Relaxed structures: I4/mmm SrGa4(101) on Pnma SnSe(100)

3 cells of SrGa4(101) on 4 of SnSe(100), with [11-1] along [011]; the film is strained by +0.2% and −0.6% in the plane and +0.4% along its normal. The learned potential PET-MAD placed the film on the substrate, for up to three pairs of terminations. DFT then relaxed up to 6 Å on each side of the interface, with the rest of the substrate held and the rest of the film rigid, and the same atoms of each slab alone.

The interface (36 Ga, 32 Se, 32 Sn and 9 Sr atoms), relaxed in r2SCAN+rVV10:
109
Lattice="4.1122 4.6081 0 -8.2244 9.2161 0 0 0 48" pbc="T T F"
Sn -1.044 4.126 7.049
Sn 3.068 4.126 7.049
Sn -5.156 8.734 7.049
Sn -1.044 8.734 7.049
Se 1.012 2.27 7.354
Se -3.1 6.878 7.354
Se 1.012 6.878 7.354
Se -3.1 11.486 7.354
Se -1.045 4.575 9.751
Se 3.067 4.576 9.751
Se -5.158 9.184 9.751
Se -1.046 9.184 9.751
Sn 1.01 1.81 10.053
Sn -3.103 6.418 10.053
Sn 1.01 6.418 10.053
Sn -3.103 11.026 10.053
Sn -1.028 2.869 12.813
Sn -5.14 7.477 12.813
Sn -1.028 7.477 12.813
Sn -5.14 12.085 12.813
Se -3.084 4.697 13.148
Se 1.028 4.697 13.148
Se -7.196 9.305 13.148
Se -3.084 9.305 13.148
Se -1.028 2.393 15.538
Se -5.14 7.001 15.538
Se -1.028 7.001 15.538
Se -5.14 11.609 15.538
Sn -3.084 5.173 15.873
Sn 1.028 5.173 15.873
Sn -7.196 9.781 15.873
Sn -3.084 9.781 15.873
Sn -1.028 4.043 18.556
Sn 3.084 4.043 18.556
Sn -5.14 8.651 18.556
Sn -1.028 8.651 18.556
Se 1.028 2.216 18.892
Se -3.084 6.824 18.892
Se 1.028 6.824 18.892
Se -3.084 11.432 18.892
Se -1.028 4.52 21.281
Se 3.084 4.52 21.281
Se -5.14 9.128 21.281
Se -1.028 9.128 21.281
Sn 1.028 1.739 21.616
Sn -3.084 6.347 21.616
Sn 1.028 6.347 21.616
Sn -3.084 10.956 21.616
Sn -1.052 2.985 24.228
Sn -0.982 7.438 24.227
Sn -5.059 7.508 24.272
Sn -5.134 12.201 24.257
Se 1.036 4.757 24.614
Se -7.102 9.398 24.6
Se -3.167 4.635 24.683
Se -3.014 9.297 24.696
Se -4.996 11.797 27.03
Se -0.875 2.547 27.125
Se -1.181 6.634 27.052
Se -5.139 7.058 27.066
Sn -6.995 9.961 27.197
Sn -3.005 9.888 27.367
Sn 0.734 4.699 27.514
Sn -3.31 5.082 27.744
Sr 3.151 5.539 29.835
Sr -5.067 8.575 29.828
Sr -0.887 7.241 29.946
Ga 0.246 4.137 30.607
Ga -3.774 5.668 30.623
Ga -3.847 11.787 30.651
Ga 1.911 2.251 31.24
Ga -2.169 3.772 31.336
Ga -2.178 9.953 31.281
Ga 1.083 6.135 32.226
Ga -3.049 7.707 32.232
Ga -7.168 9.234 32.182
Ga 2.67 4.131 32.872
Ga -1.43 5.697 32.88
Ga -5.576 7.248 32.883
Sr -0.282 2.625 33.862
Sr -0.278 8.781 33.862
Sr -4.407 10.307 33.866
Ga -7.337 8.809 34.845
Ga 0.889 5.731 34.86
Ga -3.221 7.274 34.853
Ga 2.482 3.734 35.428
Ga -1.63 5.269 35.428
Ga -5.743 6.805 35.428
Ga -2.452 3.088 36.35
Ga -2.452 9.233 36.35
Ga -6.564 10.769 36.35
Ga -0.856 1.116 37.028
Ga -0.856 7.26 37.028
Ga -4.968 8.796 37.028
Sr 0.328 4.231 37.923
Sr -3.784 5.767 37.923
Sr -3.784 11.911 37.923
Ga 1.461 7.235 38.93
Ga -2.651 8.771 38.93
Ga -6.763 10.307 38.93
Ga 3.054 5.254 39.75
Ga -1.058 6.79 39.75
Ga -5.17 8.326 39.75
Ga 2.226 3.022 40.501
Ga -1.886 4.558 40.501
Ga -1.886 10.702 40.501
Ga -0.233 2.713 40.924
Ga -0.233 8.857 40.924
Ga -4.345 10.393 40.924

The strained slab of I4/mmm SrGa4(101) alone (36 Ga and 9 Sr atoms), relaxed in r2SCAN+rVV10:
45
Lattice="4.1122 4.6081 0 -8.2244 9.2161 0 0 0 24" pbc="T T F"
Sr 3.201 5.571 6.52
Sr -0.911 7.108 6.52
Sr -5.024 8.643 6.52
Ga 0.295 4.138 7.112
Ga -3.816 5.673 7.112
Ga -3.817 11.818 7.111
Ga 1.932 2.245 7.802
Ga -2.18 3.781 7.803
Ga -2.18 9.925 7.802
Ga 1.092 6.162 8.81
Ga -3.02 7.698 8.81
Ga -7.132 9.234 8.81
Ga 2.682 4.146 9.405
Ga -1.431 5.681 9.405
Ga -5.543 7.218 9.405
Sr -0.259 2.666 10.411
Sr -0.259 8.81 10.412
Sr -4.371 10.346 10.411
Ga 0.92 5.783 11.424
Ga -3.192 7.319 11.424
Ga -7.305 8.855 11.424
Ga 2.517 3.787 11.976
Ga -1.595 5.323 11.976
Ga -5.707 6.859 11.976
Ga -2.417 3.142 12.898
Ga -2.417 9.286 12.898
Ga -6.529 10.822 12.898
Ga -0.821 1.17 13.576
Ga -0.821 7.314 13.576
Ga -4.933 8.85 13.576
Sr 0.363 4.285 14.471
Sr -3.749 5.821 14.471
Sr -3.749 11.965 14.471
Ga 1.496 7.289 15.478
Ga -2.616 8.825 15.478
Ga -6.728 10.361 15.478
Ga 3.089 5.307 16.298
Ga -1.023 6.843 16.298
Ga -5.135 8.38 16.298
Ga 2.262 3.075 17.049
Ga -1.851 4.611 17.049
Ga -1.851 10.755 17.049
Ga -0.197 2.766 17.472
Ga -0.197 8.91 17.472
Ga -4.31 10.446 17.472

The interface (36 Ga, 32 Se, 32 Sn and 9 Sr atoms), relaxed in r2SCAN+rVV10:
109
Lattice="4.1122 4.6081 0 -8.2244 9.2161 0 0 0 48" pbc="T T F"
Sn -1.044 4.126 7.219
Sn 3.068 4.126 7.219
Sn -5.156 8.734 7.219
Sn -1.044 8.734 7.219
Se 1.012 2.27 7.524
Se -3.1 6.878 7.524
Se 1.012 6.878 7.524
Se -3.1 11.486 7.524
Se -1.045 4.575 9.922
Se 3.067 4.576 9.922
Se -5.158 9.184 9.922
Se -1.046 9.184 9.922
Sn 1.01 1.81 10.224
Sn -3.103 6.418 10.224
Sn 1.01 6.418 10.224
Sn -3.103 11.026 10.224
Sn -1.028 2.869 12.983
Sn -5.14 7.477 12.983
Sn -1.028 7.477 12.983
Sn -5.14 12.085 12.983
Se -3.084 4.697 13.319
Se 1.028 4.697 13.319
Se -7.196 9.305 13.319
Se -3.084 9.305 13.319
Se -1.028 2.393 15.708
Se -5.14 7.001 15.708
Se -1.028 7.001 15.708
Se -5.14 11.609 15.708
Sn -3.084 5.173 16.044
Sn 1.028 5.173 16.044
Sn -7.196 9.781 16.044
Sn -3.084 9.781 16.044
Sn -1.028 4.043 18.726
Sn 3.084 4.043 18.726
Sn -5.14 8.651 18.726
Sn -1.028 8.651 18.726
Se 1.028 2.216 19.062
Se -3.084 6.824 19.062
Se 1.028 6.824 19.062
Se -3.084 11.432 19.062
Se -1.028 4.52 21.451
Se 3.084 4.52 21.451
Se -5.14 9.128 21.451
Se -1.028 9.128 21.451
Sn 1.028 1.739 21.787
Sn -3.084 6.347 21.787
Sn 1.028 6.347 21.787
Sn -3.084 10.956 21.787
Sn -5.17 7.487 24.371
Sn -0.999 2.861 24.5
Sn -1.06 7.511 24.462
Sn -5.169 12.155 24.518
Se -3.056 4.689 24.731
Se 1.016 4.75 24.674
Se -7.18 9.298 24.863
Se -3.183 9.276 24.851
Se -5.221 6.749 27.204
Se -1.075 7.124 27.189
Se -0.962 2.469 27.281
Se -5.208 11.677 27.395
Sn -3.007 5.086 27.488
Sn 1.011 5.269 27.466
Sn -7.223 9.779 27.603
Sn -3.134 9.513 27.656
Ga -5.423 6.757 29.818
Ga 2.756 3.387 29.853
Ga -1.529 4.954 30.021
Ga -7.132 8.537 30.326
Ga 0.996 5.25 30.355
Ga -2.997 6.957 30.451
Ga -2.178 9.21 31.044
Ga -2.315 2.862 31.129
Ga -6.396 10.679 31.251
Ga -3.845 11.1 31.802
Ga 0.162 3.371 31.9
Ga -3.801 4.929 31.89
Sr 3.222 4.963 32.839
Sr -0.872 6.564 32.901
Sr -4.976 8.086 32.866
Ga -2.046 3.454 33.803
Ga -2.017 9.619 33.81
Ga -6.146 11.153 33.851
Ga -3.632 11.599 34.432
Ga 0.464 3.919 34.463
Ga -3.627 5.452 34.473
Ga 1.292 6.104 35.384
Ga -2.821 7.64 35.384
Ga -6.933 9.176 35.384
Ga -0.302 1.949 35.919
Ga -0.302 8.093 35.919
Ga -4.414 9.629 35.919
Sr 2.624 3.452 36.961
Sr -1.488 4.988 36.961
Sr -5.6 6.524 36.961
Ga 1.425 6.443 37.961
Ga -2.687 7.979 37.961
Ga -6.799 9.515 37.961
Ga -0.156 2.314 38.509
Ga -0.156 8.458 38.509
Ga -4.268 9.994 38.509
Ga 0.688 4.551 39.582
Ga -3.425 6.087 39.582
Ga -3.425 12.231 39.582
Ga 3.17 4.915 40.258
Ga -0.942 6.451 40.258
Ga -5.054 7.987 40.258
Sr -2.138 3.304 40.814
Sr -2.138 9.448 40.814
Sr -6.251 10.985 40.814

The strained slab of I4/mmm SrGa4(101) alone (36 Ga and 9 Sr atoms), relaxed in r2SCAN+rVV10:
45
Lattice="4.1122 4.6081 0 -8.2244 9.2161 0 0 0 24" pbc="T T F"
Ga 2.647 3.456 6.54
Ga -1.464 4.993 6.54
Ga -5.575 6.53 6.539
Ga 0.995 5.299 6.946
Ga -3.116 6.837 6.945
Ga -7.23 8.371 6.946
Ga -2.302 2.919 7.724
Ga -2.302 9.065 7.723
Ga -6.415 10.599 7.723
Ga 0.219 3.361 8.521
Ga -3.893 4.898 8.52
Ga -3.894 11.041 8.521
Sr 3.208 4.966 9.538
Sr -0.904 6.503 9.538
Sr -5.016 8.038 9.538
Ga -2.068 3.411 10.447
Ga -2.068 9.556 10.447
Ga -6.181 11.091 10.446
Ga 0.442 3.849 11.11
Ga -3.671 5.385 11.109
Ga -3.671 11.529 11.11
Ga 1.265 6.038 12.034
Ga -2.847 7.574 12.034
Ga -6.959 9.11 12.034
Ga -0.328 1.883 12.569
Ga -0.328 8.027 12.569
Ga -4.441 9.563 12.569
Sr 2.598 3.386 13.612
Sr -1.514 4.922 13.612
Sr -5.627 6.458 13.612
Ga 1.399 6.377 14.612
Ga -2.714 7.913 14.612
Ga -6.826 9.449 14.612
Ga -0.182 2.248 15.159
Ga -0.182 8.392 15.159
Ga -4.295 9.928 15.159
Ga 0.661 4.485 16.232
Ga -3.451 6.021 16.232
Ga -3.451 12.165 16.232
Ga 3.143 4.849 16.908
Ga -0.969 6.385 16.908
Ga -5.081 7.921 16.908
Sr -2.165 3.238 17.464
Sr -2.165 9.382 17.464
Sr -6.277 10.918 17.464

The interface (36 Ga, 32 Se, 32 Sn and 9 Sr atoms), relaxed in r2SCAN+rVV10:
109
Lattice="4.1122 4.6081 0 -8.2244 9.2161 0 0 0 48" pbc="T T F"
Sn -1.044 4.126 6.988
Sn 3.068 4.126 6.988
Sn -5.156 8.734 6.988
Sn -1.044 8.734 6.988
Se 1.012 2.27 7.293
Se -3.1 6.878 7.293
Se 1.012 6.878 7.293
Se -3.1 11.486 7.293
Se -1.045 4.575 9.69
Se 3.067 4.576 9.69
Se -5.158 9.184 9.69
Se -1.046 9.184 9.69
Sn 1.01 1.81 9.992
Sn -3.103 6.418 9.992
Sn 1.01 6.418 9.992
Sn -3.103 11.026 9.992
Sn -1.028 2.869 12.752
Sn -5.14 7.477 12.752
Sn -1.028 7.477 12.752
Sn -5.14 12.085 12.752
Se -3.084 4.697 13.087
Se 1.028 4.697 13.087
Se -7.196 9.305 13.087
Se -3.084 9.305 13.087
Se -1.028 2.393 15.477
Se -5.14 7.001 15.477
Se -1.028 7.001 15.477
Se -5.14 11.609 15.477
Sn -3.084 5.173 15.812
Sn 1.028 5.173 15.812
Sn -7.196 9.781 15.812
Sn -3.084 9.781 15.812
Sn -1.028 4.043 18.495
Sn 3.084 4.043 18.495
Sn -5.14 8.651 18.495
Sn -1.028 8.651 18.495
Se 1.028 2.216 18.83
Se -3.084 6.824 18.83
Se 1.028 6.824 18.83
Se -3.084 11.432 18.83
Se -1.028 4.52 21.22
Se 3.084 4.52 21.22
Se -5.14 9.128 21.22
Se -1.028 9.128 21.22
Sn 1.028 1.739 21.555
Sn -3.084 6.347 21.555
Sn 1.028 6.347 21.555
Sn -3.084 10.956 21.555
Sn -1.014 2.82 24.242
Sn -5.139 12.15 24.227
Sn -1.054 7.399 24.334
Sn -5.089 7.495 24.295
Se -7.128 9.323 24.536
Se -3.048 9.326 24.533
Se -3.102 4.593 24.649
Se 0.985 4.697 24.602
Se -1.001 2.344 26.968
Se -5.127 11.773 26.963
Se -1.087 6.984 27.108
Se -5.044 7.055 27.117
Sn -3.072 9.945 27.239
Sn -3.088 5.167 27.346
Sn -7.111 9.79 27.282
Sn 1.06 5.099 27.392
Ga -3.491 3.922 29.899
Ga 0.629 2.454 30.021
Ga -3.488 10.011 29.97
Ga -1.826 2.086 30.162
Ga -1.836 8.134 30.245
Ga -5.963 9.762 30.176
Sr -4.702 6.805 31.183
Sr -4.693 12.911 31.239
Sr -0.544 5.259 31.281
Ga 0.671 8.382 32.511
Ga -3.448 9.858 32.539
Ga 0.664 2.239 32.587
Ga 2.242 6.359 32.842
Ga -5.993 9.41 32.838
Ga -1.844 7.867 32.894
Ga 1.404 4.267 33.944
Ga -2.712 5.779 33.931
Ga -2.733 11.913 33.905
Ga -1.121 3.75 34.417
Ga -1.119 9.9 34.414
Ga -5.254 11.425 34.409
Sr 0.068 0.686 35.462
Sr 0.068 6.83 35.462
Sr -4.044 8.366 35.462
Ga 1.247 3.817 36.507
Ga -2.865 5.353 36.507
Ga -2.865 11.497 36.507
Ga -1.292 3.328 37.01
Ga -1.292 9.472 37.01
Ga -5.405 11.008 37.01
Ga 2.046 5.798 38.068
Ga -2.066 7.334 38.068
Ga -6.178 8.87 38.068
Ga -0.486 5.314 38.435
Ga -4.598 6.85 38.435
Ga -4.598 12.995 38.435
Sr 0.666 2.308 39.705
Sr 0.666 8.452 39.705
Sr -3.446 9.988 39.705
Ga 1.859 5.483 40.754
Ga -2.253 7.019 40.754
Ga -6.365 8.555 40.754
Ga -0.598 5.188 41.003
Ga -4.71 6.724 41.003
Ga -4.71 12.868 41.003

The strained slab of I4/mmm SrGa4(101) alone (36 Ga and 9 Sr atoms), relaxed in r2SCAN+rVV10:
45
Lattice="4.1122 4.6081 0 -8.2244 9.2161 0 0 0 25.6" pbc="T T F"
Ga 0.984 2.364 7.32
Ga -3.129 3.899 7.322
Ga -3.128 10.047 7.319
Ga -1.464 2.083 7.552
Ga -1.466 8.228 7.554
Ga -5.576 9.765 7.555
Sr -0.383 5.292 8.605
Sr -4.494 6.828 8.605
Sr -4.494 12.972 8.605
Ga 0.628 2.305 9.896
Ga 0.627 8.45 9.897
Ga -3.485 9.985 9.895
Ga 2.209 6.466 10.192
Ga -1.903 8.002 10.193
Ga -6.015 9.537 10.194
Ga 1.569 4.277 11.25
Ga -2.544 5.813 11.251
Ga -2.544 11.956 11.25
Ga -0.969 3.802 11.741
Ga -0.968 9.946 11.741
Ga -5.081 11.482 11.741
Sr 0.159 0.759 12.789
Sr 0.159 6.904 12.789
Sr -3.954 8.44 12.789
Ga 1.337 3.891 13.834
Ga -2.775 5.427 13.834
Ga -2.775 11.571 13.834
Ga -1.202 3.402 14.337
Ga -1.202 9.546 14.337
Ga -5.314 11.082 14.337
Ga 2.137 5.872 15.395
Ga -1.975 7.408 15.395
Ga -6.088 8.944 15.395
Ga -0.396 5.388 15.762
Ga -4.508 6.924 15.762
Ga -4.508 13.068 15.762
Sr 0.757 2.382 17.032
Sr -3.355 3.918 17.032
Sr -3.355 10.062 17.032
Ga 1.95 5.557 18.081
Ga -2.162 7.093 18.081
Ga -6.275 8.629 18.081
Ga -0.507 5.262 18.33
Ga -4.619 6.798 18.33
Ga -4.619 12.942 18.33
